Relaxed structures from a DFT study of Cu on Se's site in free-standing monolayer 2H-WSe2

They can include metastable forms and reference structures, such as a clean host or a free molecule. Learned potentials proposed many of the starting structures, and made any amorphous part.

A slab (CuSe71W36, net moment 1 μB), relaxed in rev-vdW-DF2:
108
Lattice="19.8263 0 0 -9.9132 17.1701 0 0 0 19" pbc="T T F"
Se -0.015 1.893 7.756
Se 3.283 1.921 7.83
Se 16.524 1.923 7.813
Se -1.668 4.801 7.784
Se 1.655 4.756 7.822
Se 0.002 7.644 7.849
Se -8.239 16.181 7.777
Se 8.262 16.197 7.798
Se 6.599 1.914 7.872
Se 9.91 1.913 7.882
Se 13.22 1.915 7.866
Se 4.948 4.764 7.876
Se 8.254 4.767 7.884
Se 11.56 4.769 7.879
Se 14.864 4.772 7.859
Se -3.311 7.641 7.854
Se 3.305 7.623 7.869
Se 6.604 7.624 7.882
Se 9.907 7.625 7.881
Se 13.213 7.63 7.87
Se -4.956 10.492 7.866
Se -1.65 10.501 7.86
Se 1.658 10.498 7.867
Se 4.958 10.487 7.878
Se 8.257 10.483 7.874
Se 11.565 10.484 7.868
Se -6.602 13.34 7.851
Se 6.611 13.347 7.86
Se 9.913 13.341 7.851
Se -3.298 13.355 7.861
Se 0.006 13.36 7.87
Se 3.309 13.357 7.869
Se -4.949 16.216 7.851
Se -1.648 16.222 7.87
Se 1.656 16.222 7.871
Se 4.965 16.222 7.861
W -1.61 2.916 9.44
W -9.867 17.152 9.426
W 6.603 0.002 9.545
W 13.229 0.008 9.546
W 16.566 0.019 9.505
W 1.567 2.839 9.477
W 4.926 2.852 9.545
W 14.891 2.863 9.53
W -3.29 5.724 9.524
W -0.013 5.704 9.501
W 3.279 5.706 9.544
W -4.956 8.584 9.547
W -1.655 8.587 9.534
W 1.652 8.584 9.542
W -6.609 11.446 9.545
W -3.302 11.449 9.544
W 0.002 11.448 9.546
W 9.915 11.443 9.546
W -8.255 14.315 9.517
W -4.959 14.306 9.534
W -1.652 14.312 9.547
W 4.969 14.313 9.542
W 8.27 14.319 9.522
W -6.641 17.167 9.501
W 9.916 0.001 9.556
W 8.249 2.859 9.562
W 11.573 2.862 9.559
W 6.597 5.717 9.563
W 9.909 5.719 9.564
W 13.219 5.725 9.551
W 4.95 8.577 9.559
W 8.256 8.581 9.562
W 11.565 8.583 9.556
W 3.306 11.45 9.553
W 6.612 11.449 9.554
W 1.66 14.314 9.551
Cu -0.065 1.848 11.214
Se 3.208 1.892 11.186
Se 6.579 1.902 11.232
Se 9.913 1.908 11.238
Se 13.248 1.912 11.227
Se 16.619 1.927 11.174
Se -1.622 4.745 11.196
Se 1.59 4.715 11.195
Se 4.929 4.755 11.231
Se 8.251 4.765 11.244
Se 11.572 4.768 11.239
Se 14.889 4.767 11.214
Se -3.296 7.622 11.217
Se -0.005 7.609 11.201
Se 3.286 7.614 11.229
Se 6.6 7.626 11.243
Se 9.912 7.63 11.241
Se 13.223 7.63 11.234
Se -4.954 10.495 11.226
Se -1.651 10.489 11.223
Se 1.651 10.49 11.228
Se 4.956 10.494 11.234
Se 8.263 10.497 11.235
Se 11.567 10.496 11.231
Se -6.616 13.365 11.214
Se -3.31 13.359 11.223
Se 0.003 13.357 11.228
Se 3.317 13.364 11.23
Se 6.627 13.374 11.222
Se 9.919 13.367 11.207
Se -8.28 16.249 11.189
Se -4.985 16.225 11.201
Se -1.658 16.218 11.23
Se 1.666 16.222 11.232
Se 4.999 16.238 11.203
Se 8.322 16.273 11.175

A slab (CuSe161W81, net moment 1 μB), relaxed in r2SCAN+rVV10:
243
Lattice="29.6926 0 0 -14.8463 25.7145 0 0 0 19" pbc="T T F"
Se -0.016 1.889 7.742
Se 3.28 1.918 7.828
Se 26.392 1.917 7.807
Se 1.652 4.748 7.821
Se -1.666 4.798 7.778
Se -13.17 24.725 7.772
Se 13.195 24.744 7.794
Se 6.589 1.911 7.885
Se 9.893 1.909 7.912
Se 13.195 1.908 7.923
Se 16.495 1.907 7.922
Se 19.796 1.908 7.908
Se 23.096 1.912 7.876
Se 4.943 4.758 7.885
Se 8.243 4.762 7.911
Se 11.543 4.762 7.925
Se 14.842 4.762 7.927
Se 18.141 4.762 7.917
Se 21.439 4.764 7.896
Se 24.735 4.768 7.862
Se -3.309 7.635 7.861
Se 0.002 7.636 7.853
Se 3.301 7.612 7.882
Se 6.596 7.615 7.909
Se 9.894 7.616 7.925
Se 13.192 7.616 7.93
Se 16.49 7.617 7.925
Se 19.788 7.619 7.91
Se 23.086 7.625 7.887
Se -4.954 10.484 7.889
Se -1.651 10.49 7.877
Se 1.654 10.484 7.886
Se 4.95 10.472 7.907
Se 8.247 10.472 7.921
Se 11.543 10.471 7.928
Se 14.841 10.471 7.926
Se 18.14 10.473 7.917
Se 21.439 10.478 7.904
Se -6.6 13.336 7.901
Se -3.299 13.341 7.895
Se 0.004 13.341 7.897
Se 3.304 13.336 7.907
Se 6.6 13.331 7.917
Se 9.896 13.328 7.922
Se 13.193 13.327 7.921
Se 16.492 13.327 7.915
Se 19.792 13.33 7.908
Se -8.246 16.187 7.9
Se -4.946 16.193 7.901
Se -1.646 16.196 7.904
Se 1.654 16.195 7.91
Se 4.952 16.192 7.915
Se 8.249 16.188 7.916
Se 11.545 16.184 7.911
Se 14.844 16.182 7.905
Se 18.145 16.183 7.901
Se -9.892 19.039 7.887
Se -6.592 19.046 7.896
Se 6.601 19.048 7.91
Se 9.898 19.044 7.901
Se 13.194 19.038 7.888
Se 16.498 19.035 7.882
Se -3.294 19.051 7.905
Se 0.005 19.052 7.912
Se 3.303 19.051 7.914
Se -11.537 21.887 7.858
Se -8.238 21.899 7.879
Se -4.942 21.906 7.9
Se -1.645 21.909 7.913
Se 1.653 21.909 7.916
Se 4.951 21.908 7.909
Se 8.249 21.905 7.892
Se 11.549 21.898 7.869
Se 14.847 21.89 7.854
Se -9.886 24.758 7.856
Se -6.592 24.765 7.89
Se -3.296 24.766 7.912
Se 0.002 24.766 7.919
Se 3.301 24.766 7.914
Se 6.6 24.766 7.895
Se 9.902 24.766 7.865
W -1.606 2.91 9.411
W -14.796 25.701 9.398
W 6.587 0.001 9.54
W 23.112 0.009 9.541
W 26.437 0.02 9.486
W 1.559 2.825 9.452
W 4.912 2.847 9.535
W 24.771 2.86 9.516
W -3.284 5.714 9.508
W -0.015 5.695 9.482
W 3.272 5.692 9.534
W 23.101 5.717 9.546
W -4.947 8.572 9.545
W -1.652 8.572 9.526
W 1.646 8.566 9.536
W -11.547 20 9.541
W 14.851 20 9.539
W -13.191 22.866 9.501
W -9.902 22.855 9.526
W 9.914 22.866 9.538
W 13.21 22.873 9.507
W -11.579 25.711 9.483
W 9.89 0 9.57
W 13.195 0.001 9.583
W 16.5 0.002 9.584
W 19.806 0.003 9.571
W 8.227 2.853 9.569
W 11.539 2.856 9.586
W 14.845 2.857 9.59
W 18.152 2.858 9.581
W 21.461 2.859 9.559
W 6.581 5.706 9.567
W 9.886 5.709 9.586
W 13.191 5.712 9.593
W 16.496 5.713 9.589
W 19.799 5.713 9.573
W 4.936 8.559 9.565
W 8.238 8.565 9.584
W 11.541 8.567 9.594
W 14.843 8.569 9.593
W 18.145 8.57 9.583
W 21.447 8.571 9.566
W -6.598 11.429 9.563
W -3.298 11.429 9.552
W -0.001 11.427 9.551
W 3.296 11.425 9.565
W 6.593 11.423 9.581
W 9.893 11.425 9.59
W 13.193 11.426 9.591
W 16.494 11.427 9.585
W 19.795 11.428 9.575
W -8.248 14.286 9.568
W -4.948 14.287 9.564
W -1.649 14.287 9.564
W 1.651 14.286 9.569
W 4.949 14.285 9.578
W 8.247 14.285 9.584
W 11.546 14.285 9.584
W 14.845 14.285 9.579
W 18.145 14.285 9.574
W -9.897 17.142 9.561
W -6.598 17.144 9.564
W -3.298 17.145 9.569
W 0.002 17.145 9.574
W 3.302 17.145 9.578
W 6.602 17.146 9.579
W 9.9 17.146 9.575
W 13.198 17.144 9.567
W 16.497 17.143 9.561
W -8.248 20.001 9.552
W -4.949 20.002 9.565
W -1.648 20.002 9.575
W 1.654 20.003 9.579
W 4.955 20.004 9.576
W 8.255 20.007 9.566
W 11.555 20.009 9.552
W -6.602 22.859 9.554
W -3.3 22.859 9.573
W 0.003 22.86 9.581
W 3.306 22.861 9.578
W 6.61 22.864 9.563
Se 26.503 1.925 11.138
Se 13.264 24.831 11.138
Cu -0.08 1.841 11.173
Se 3.19 1.886 11.153
Se 6.553 1.897 11.213
Se 9.876 1.901 11.238
Se 16.503 1.905 11.249
Se 19.818 1.908 11.234
Se 23.14 1.911 11.205
Se -1.616 4.73 11.157
Se 1.579 4.695 11.158
Se 4.909 4.741 11.21
Se 8.223 4.752 11.239
Se 18.156 4.761 11.246
Se 21.466 4.761 11.224
Se 24.772 4.758 11.186
Se -3.288 7.603 11.191
Se -0.008 7.589 11.174
Se 3.271 7.59 11.209
Se 6.577 7.606 11.237
Se 19.805 7.617 11.239
Se 23.108 7.615 11.218
Se -4.942 10.47 11.218
Se -1.649 10.463 11.208
Se 1.64 10.46 11.215
Se 4.935 10.463 11.234
Se 8.237 10.47 11.25
Se 18.15 10.476 11.246
Se 21.452 10.474 11.233
Se -6.595 13.332 11.23
Se -3.298 13.328 11.225
Se -0.002 13.325 11.226
Se 3.294 13.327 11.236
Se 6.594 13.33 11.246
Se 13.197 13.337 11.25
Se 16.498 13.337 11.244
Se 19.798 13.335 11.237
Se -8.248 16.194 11.23
Se -4.949 16.191 11.23
Se -1.65 16.188 11.233
Se 1.65 16.189 11.238
Se 4.951 16.192 11.243
Se 8.252 16.196 11.244
Se 11.551 16.199 11.24
Se 14.849 16.199 11.234
Se 18.146 16.197 11.23
Se -3.302 19.049 11.234
Se 0.001 19.049 11.24
Se -9.902 19.056 11.216
Se -6.604 19.052 11.225
Se 3.305 19.051 11.242
Se 6.609 19.057 11.238
Se 9.911 19.063 11.228
Se 13.206 19.063 11.218
Se 16.497 19.06 11.213
Se -11.559 21.921 11.188
Se -8.263 21.913 11.209
Se -4.959 21.908 11.228
Se -1.652 21.906 11.241
Se 1.656 21.908 11.244
Se 4.965 21.913 11.236
Se 8.273 21.923 11.22
Se 11.575 21.935 11.198
Se 14.854 21.926 11.178
Se -13.218 24.801 11.151
Se -9.935 24.772 11.175
Se -6.621 24.763 11.219
Se -3.309 24.762 11.24
Se 0.002 24.763 11.247
Se 3.314 24.766 11.242
Se 6.628 24.773 11.223
Se 9.95 24.789 11.179
Se 13.19 1.903 11.251
Se 11.535 4.757 11.253
Se 14.846 4.76 11.255
Se 9.884 7.612 11.253
Se 13.192 7.616 11.258
Se 16.499 7.618 11.253
Se 11.542 10.474 11.256
Se 14.846 10.476 11.255
Se 9.895 13.334 11.251

A slab (CuSe71W36, charge -1, net moment 2 μB), relaxed in rev-vdW-DF2:
108
Lattice="19.8263 0 0 -9.9132 17.1701 0 0 0 19" pbc="T T F"
Se 0.001 1.908 7.781
Se 3.325 1.906 7.785
Se 6.614 1.909 7.843
Se 13.213 1.909 7.842
Se 16.503 1.905 7.786
Se -1.66 4.788 7.785
Se 1.66 4.788 7.786
Se 4.959 4.771 7.844
Se 14.868 4.771 7.844
Se -3.308 7.635 7.843
Se 0 7.637 7.836
Se 3.308 7.635 7.842
Se -1.653 10.496 7.847
Se 1.653 10.496 7.847
Se -6.607 13.35 7.842
Se 6.607 13.35 7.842
Se -3.301 13.352 7.846
Se 3.301 13.352 7.846
Se 9.914 13.352 7.843
Se -8.249 16.201 7.785
Se -4.951 16.213 7.836
Se -1.649 16.215 7.847
Se 1.648 16.215 7.847
Se 4.951 16.213 7.836
Se 8.249 16.2 7.784
Se 9.913 1.909 7.856
Se 8.262 4.77 7.857
Se 11.565 4.77 7.857
Se 6.61 7.632 7.857
Se 9.913 7.631 7.863
Se 13.217 7.632 7.857
Se -4.957 10.492 7.856
Se 4.957 10.492 7.856
Se 8.26 10.492 7.857
Se 11.566 10.492 7.857
Se 0 13.354 7.851
W 1.666 2.868 9.436
W 18.163 2.869 9.436
W 9.912 17.156 9.435
W 3.288 0.011 9.488
W 6.61 0 9.521
W 13.217 0 9.521
W 16.54 0.009 9.488
W 4.945 2.851 9.51
W 8.257 2.86 9.534
W 11.57 2.859 9.534
W 14.882 2.85 9.509
W -3.289 5.719 9.51
W -0.001 5.703 9.489
W 3.288 5.719 9.509
W 6.606 5.721 9.532
W 9.913 5.721 9.54
W 13.221 5.722 9.532
W -4.953 8.583 9.534
W -1.653 8.586 9.521
W 1.653 8.586 9.521
W 4.952 8.583 9.534
W 8.259 8.586 9.54
W 11.567 8.586 9.54
W -3.302 11.448 9.531
W 0 11.445 9.529
W 3.302 11.448 9.531
W -6.609 11.452 9.534
W 6.609 11.451 9.534
W 9.913 11.45 9.532
W -8.257 14.325 9.509
W -4.956 14.308 9.521
W -1.653 14.309 9.529
W 1.653 14.309 9.529
W 4.956 14.308 9.521
W 8.257 14.324 9.509
W 0 17.167 9.532
Cu 0.003 1.907 11.126
Se 3.245 1.906 11.174
Se 6.589 1.905 11.204
Se 9.913 1.905 11.212
Se 13.238 1.905 11.204
Se 16.584 1.905 11.173
Se -1.62 4.718 11.174
Se 1.619 4.717 11.173
Se 4.936 4.758 11.193
Se 8.255 4.766 11.216
Se 11.572 4.766 11.216
Se 14.89 4.758 11.193
Se -3.292 7.615 11.204
Se 0 7.606 11.184
Se 3.292 7.615 11.204
Se 6.602 7.627 11.216
Se 9.913 7.631 11.219
Se 13.224 7.627 11.216
Se -4.954 10.494 11.212
Se -1.65 10.487 11.209
Se 1.65 10.487 11.209
Se 4.954 10.494 11.212
Se 8.261 10.501 11.216
Se 11.565 10.501 11.216
Se -6.617 13.374 11.203
Se -3.308 13.359 11.209
Se 0 13.354 11.209
Se 3.308 13.359 11.209
Se 6.616 13.373 11.203
Se 9.914 13.378 11.192
Se -4.979 16.229 11.184
Se -1.658 16.217 11.209
Se 1.658 16.217 11.209
Se 4.979 16.229 11.184
Se -8.29 16.272 11.172
Se 8.289 16.269 11.173

A slab (CuSe161W81, charge -1, net moment 2 μB), relaxed in r2SCAN+rVV10:
243
Lattice="29.6926 0 0 -14.8463 25.7145 0 0 0 19" pbc="T T F"
Se 0 1.905 7.756
Se 3.326 1.899 7.773
Se 6.611 1.905 7.85
Se 23.082 1.905 7.85
Se 26.366 1.899 7.773
Se -1.658 4.788 7.773
Se 1.658 4.788 7.773
Se 4.956 4.766 7.844
Se 24.737 4.766 7.844
Se -3.305 7.63 7.85
Se 0 7.635 7.837
Se 3.305 7.63 7.849
Se -11.541 21.894 7.85
Se 11.541 21.894 7.849
Se 14.846 21.897 7.844
Se -13.178 24.741 7.773
Se 13.179 24.741 7.773
Se -9.884 24.754 7.837
Se 9.884 24.754 7.837
Se 9.905 1.904 7.885
Se 13.199 1.905 7.901
Se 16.493 1.905 7.901
Se 19.788 1.904 7.885
Se 8.255 4.764 7.877
Se 11.551 4.763 7.9
Se 14.846 4.763 7.909
Se 18.142 4.763 7.901
Se 21.438 4.764 7.877
Se 6.603 7.624 7.877
Se 9.901 7.621 7.9
Se 13.198 7.62 7.912
Se 16.495 7.62 7.912
Se 19.791 7.621 7.9
Se 23.089 7.624 7.877
Se -4.952 10.483 7.885
Se -1.652 10.49 7.869
Se 1.652 10.49 7.869
Se 4.952 10.483 7.885
Se 8.251 10.479 7.9
Se 11.549 10.477 7.912
Se 14.846 10.476 7.917
Se 18.144 10.477 7.912
Se 21.442 10.479 7.901
Se -6.599 13.336 7.901
Se -3.3 13.34 7.893
Se 0 13.343 7.89
Se 3.3 13.34 7.893
Se 6.6 13.336 7.901
Se 9.898 13.333 7.908
Se 13.197 13.332 7.912
Se 16.496 13.332 7.912
Se 19.794 13.333 7.909
Se -8.246 16.188 7.901
Se -4.948 16.191 7.901
Se -1.649 16.194 7.9
Se 1.649 16.194 7.9
Se 4.948 16.191 7.901
Se 8.247 16.189 7.901
Se 11.546 16.187 7.9
Se 14.846 16.186 7.9
Se 18.147 16.187 7.901
Se -9.893 19.042 7.885
Se -6.593 19.043 7.893
Se -3.296 19.046 7.9
Se 0 19.048 7.903
Se 3.296 19.046 7.9
Se 6.593 19.043 7.893
Se 9.894 19.042 7.885
Se 13.195 19.041 7.877
Se 16.498 19.041 7.877
Se -8.237 21.897 7.869
Se -4.941 21.9 7.89
Se -1.647 21.903 7.9
Se 1.647 21.903 7.9
Se 4.941 21.9 7.889
Se 8.237 21.897 7.869
Se -6.586 24.757 7.869
Se -3.293 24.76 7.893
Se 0 24.761 7.901
Se 3.293 24.76 7.893
Se 6.586 24.757 7.869
W 1.66 2.863 9.398
W 28.032 2.863 9.398
W 14.847 25.702 9.398
W 3.284 0.009 9.463
W 6.597 0 9.514
W 9.896 -0.002 9.548
W 19.797 -0.002 9.548
W 23.095 0 9.514
W 26.409 0.009 9.463
W 4.935 2.846 9.49
W 24.758 2.846 9.49
W 8.241 2.854 9.536
W 21.452 2.854 9.536
W -3.283 5.708 9.49
W 0 5.696 9.463
W 3.283 5.708 9.49
W 6.592 5.711 9.529
W 23.1 5.711 9.529
W -4.943 8.567 9.536
W -1.649 8.571 9.514
W 1.65 8.571 9.514
W 4.943 8.567 9.536
W -3.296 11.428 9.548
W 0 11.428 9.541
W 3.296 11.428 9.547
W -11.548 20.008 9.536
W -8.247 20.003 9.548
W 8.247 20.003 9.547
W 11.548 20.008 9.536
W 14.846 20.007 9.529
W -13.194 22.875 9.49
W -9.898 22.858 9.514
W -6.599 22.858 9.541
W 6.599 22.858 9.541
W 9.898 22.858 9.514
W 13.194 22.875 9.49
W 13.196 -0.001 9.564
W 16.497 -0.001 9.564
W 11.545 2.855 9.561
W 14.846 2.855 9.569
W 18.148 2.855 9.561
W 9.893 5.711 9.558
W 13.195 5.713 9.573
W 16.498 5.713 9.573
W 19.8 5.711 9.558
W 8.243 8.569 9.557
W 11.545 8.57 9.574
W 14.846 8.57 9.58
W 18.148 8.57 9.574
W 21.45 8.569 9.558
W -6.595 11.428 9.561
W 6.595 11.427 9.561
W 9.895 11.428 9.572
W 13.196 11.429 9.579
W 16.497 11.429 9.58
W 19.798 11.428 9.573
W -8.246 14.287 9.569
W -4.947 14.286 9.564
W -1.649 14.286 9.56
W 1.649 14.286 9.56
W 4.947 14.286 9.564
W 8.246 14.287 9.569
W 11.546 14.288 9.572
W 14.846 14.289 9.574
W 18.146 14.288 9.573
W -9.897 17.146 9.561
W -6.597 17.144 9.564
W -3.298 17.143 9.566
W 0 17.143 9.567
W 3.298 17.143 9.566
W 6.598 17.144 9.564
W 9.897 17.146 9.561
W 13.196 17.148 9.558
W 16.496 17.148 9.558
W -4.948 20 9.56
W -1.649 20 9.567
W 1.649 20 9.567
W 4.948 20 9.559
W -3.299 22.857 9.56
W 0 22.857 9.566
W 3.299 22.857 9.56
Cu 0 1.905 11.071
Se 3.227 1.903 11.128
Se 26.466 1.903 11.128
Se -1.612 4.7 11.128
Se 1.612 4.701 11.128
Se -13.231 24.825 11.128
Se 13.231 24.825 11.128
Se 6.565 1.903 11.179
Se 9.88 1.902 11.212
Se 13.191 1.903 11.23
Se 16.501 1.903 11.23
Se 19.812 1.902 11.212
Se 23.128 1.902 11.179
Se 4.919 4.745 11.163
Se 24.774 4.745 11.163
Se 8.227 4.754 11.205
Se 11.537 4.757 11.228
Se 14.846 4.758 11.236
Se 18.156 4.757 11.228
Se 21.465 4.754 11.206
Se -3.28 7.591 11.179
Se 0 7.584 11.155
Se 3.281 7.591 11.179
Se 6.581 7.605 11.205
Se 9.886 7.612 11.227
Se 13.192 7.615 11.24
Se 16.5 7.615 11.24
Se 19.807 7.612 11.227
Se 23.112 7.605 11.206
Se -4.938 10.463 11.212
Se -1.644 10.458 11.199
Se 1.645 10.458 11.199
Se 4.938 10.463 11.212
Se 8.239 10.47 11.228
Se 11.542 10.475 11.24
Se 14.846 10.476 11.244
Se 18.151 10.474 11.24
Se 21.454 10.469 11.229
Se -6.594 13.33 11.23
Se -3.295 13.325 11.222
Se 0 13.323 11.218
Se 3.296 13.325 11.222
Se 6.594 13.33 11.229
Se 9.894 13.335 11.236
Se 13.196 13.339 11.24
Se 16.497 13.339 11.24
Se 19.798 13.335 11.236
Se -8.249 16.196 11.23
Se -4.949 16.191 11.23
Se -1.649 16.187 11.23
Se 1.65 16.187 11.229
Se 4.949 16.191 11.229
Se 8.249 16.196 11.229
Se 11.548 16.202 11.228
Se 14.846 16.205 11.227
Se 18.144 16.202 11.228
Se -3.302 19.05 11.23
Se 0 19.048 11.232
Se 3.302 19.05 11.229
Se -9.904 19.064 11.212
Se -6.604 19.055 11.222
Se 6.604 19.055 11.222
Se 9.904 19.064 11.212
Se 13.2 19.07 11.205
Se 16.493 19.07 11.206
Se -11.562 21.935 11.179
Se -8.262 21.919 11.2
Se -4.958 21.91 11.218
Se -1.653 21.907 11.23
Se 1.653 21.907 11.229
Se 4.958 21.91 11.218
Se 8.262 21.919 11.199
Se 11.562 21.935 11.179
Se 14.846 21.94 11.163
Se -9.928 24.78 11.155
Se -6.617 24.767 11.199
Se -3.308 24.763 11.222
Se 0 24.762 11.23
Se 3.308 24.763 11.222
Se 6.617 24.767 11.199
Se 9.928 24.78 11.155
